Relaxed structures: Ge0.875Sn0.125/Si0.03125Ge0.875Sn0.09375 on Ge0.9Sn0.1(001)

Each layer is strained to the substrate's lattice, and an alloy is one quasirandom cell.

Bulk Si0.03125Ge0.875Sn0.09375, strained in its (001) plane (28 Ge, 1 Si and 3 Sn atoms), relaxed in r2SCAN+rVV10:
32
Lattice="8.1162 0 0 0 8.1162 0 0 0 11.446" pbc="T T T"
Ge 0.018 4.043 0.74
Ge 4.042 4.041 0.742
Si 0.033 0.01 0.759
Ge 4.026 0.011 0.761
Ge 2 0.016 2.142
Ge 2.045 4.042 2.147
Ge 6.073 4.058 2.125
Ge 6.116 8.115 2.124
Ge 2.038 2.023 3.522
Ge 6.077 2.04 3.545
Ge 2.038 6.094 3.523
Ge 6.077 6.075 3.546
Ge 0.032 2.095 4.887
Ge 0.017 6.022 4.907
Ge 4.022 2.014 4.956
Ge 4.04 6.109 4.977
Ge 0.108 4.045 6.327
Ge 3.958 4.048 6.337
Sn 0.01 0.015 6.426
Ge 4.032 0.02 6.426
Sn 6.097 3.976 7.787
Ge 5.989 0.094 7.877
Ge 2.029 4.055 7.865
Ge 2.111 8.114 7.953
Ge 2.042 2.037 9.329
Ge 2.045 6.074 9.338
Ge 6.075 1.967 9.404
Sn 6.081 6.157 9.404
Ge 0.017 1.983 10.778
Ge 4.042 2.028 10.777
Ge 0.106 6.127 10.852
Ge 3.96 6.081 10.852

A superlattice of the two layers (86 Ge, 2 Si and 8 Sn atoms), relaxed in r2SCAN:
96
Lattice="8.1162 0 0 0 8.1162 0 0 0 34.5301" pbc="T T T"
Ge 4.084 4.06 0.696
Ge 8.091 4.088 0.682
Ge 4.072 8.108 0.723
Ge 8.106 8.077 0.702
Ge 2.018 4.081 2.053
Ge 6.1 4.073 2.14
Ge 2.018 8.084 2.107
Ge 6.103 8.091 2.145
Ge 1.947 2.051 3.418
Ge 6.177 2.025 3.519
Ge 2.042 6.053 3.539
Ge 6.079 6.081 3.597
Ge 0.054 2.045 4.957
Sn 4.014 2.041 4.969
Ge 0.027 6.065 4.962
Ge 4.036 6.058 5.022
Ge 0.107 8.106 6.333
Ge 0.028 4.065 6.418
Ge 4.043 4.116 6.536
Ge 3.939 8.037 6.452
Sn 6.116 0.052 7.843
Ge 6.128 4.026 7.853
Ge 2.001 4.088 7.932
Ge 1.987 8.079 7.923
Ge 1.949 2.028 9.297
Ge 6.183 2.128 9.372
Ge 2.01 6.082 9.417
Sn 6.089 6.01 9.508
Ge 0.03 2.054 10.841
Sn 4.043 2.052 10.856
Ge 0.109 6.074 10.941
Ge 3.938 6.068 10.97
Ge 0.024 0.007 12.279
Ge 0.052 4.06 12.322
Ge 4.008 4.12 12.448
Ge 4.035 8.057 12.396
Ge 6.131 4.091 13.738
Ge 6.127 8.087 13.723
Ge 1.988 -0.001 13.776
Ge 1.983 4.063 13.842
Ge 6.184 2.024 15.095
Ge 1.93 2.011 15.183
Ge 1.992 6.109 15.236
Ge 6.123 6.096 15.197
Sn 4.082 2.019 16.617
Ge 4.072 6.103 16.597
Ge 8.09 1.997 16.653
Ge 8.1 6.121 16.676
Ge 8.102 4.062 18.059
Ge 4.068 4.159 18.077
Ge 4.083 8.021 18.117
Si 8.092 8.114 18.057
Ge 1.989 8.09 19.425
Ge 2.038 4.089 19.455
Ge 6.074 4.083 19.49
Ge 6.129 8.095 19.51
Ge 2.048 2.02 20.801
Ge 6.07 2.046 20.897
Ge 2.016 6.102 20.886
Ge 6.097 6.073 20.943
Ge 0.049 2.093 22.215
Ge 4.008 2.013 22.299
Ge 0.022 6.022 22.307
Ge 4.032 6.112 22.339
Ge 0.117 4.027 23.698
Ge 3.95 4.046 23.699
Sn 0.014 0.031 23.804
Ge 4.025 0.025 23.793
Sn 6.095 3.972 25.159
Ge 2.032 4.051 25.245
Ge 2.114 0.001 25.34
Ge 5.983 0.099 25.259
Ge 2.046 2.04 26.719
Ge 2.048 6.07 26.726
Ge 6.069 1.971 26.799
Sn 6.077 6.154 26.797
Ge 0.023 1.982 28.169
Ge 4.036 2.035 28.182
Ge 0.113 6.129 28.25
Ge 3.953 6.072 28.266
Si 0.048 0.015 29.609
Ge 4.011 0.017 29.612
Ge 0.023 4.038 29.587
Ge 4.034 4.031 29.63
Ge 6.115 0.002 30.942
Ge 2 0.028 31.039
Ge 2.02 4.026 31.043
Ge 6.094 4.051 30.99
Ge 6.099 2.013 32.396
Ge 2.029 6.087 32.411
Ge 6.088 6.098 32.371
Ge 2.019 2.025 32.476
Ge 4.08 2.017 33.834
Ge 4.074 6.093 33.812
Ge 8.101 6.088 33.787
Ge 8.096 2.02 33.858
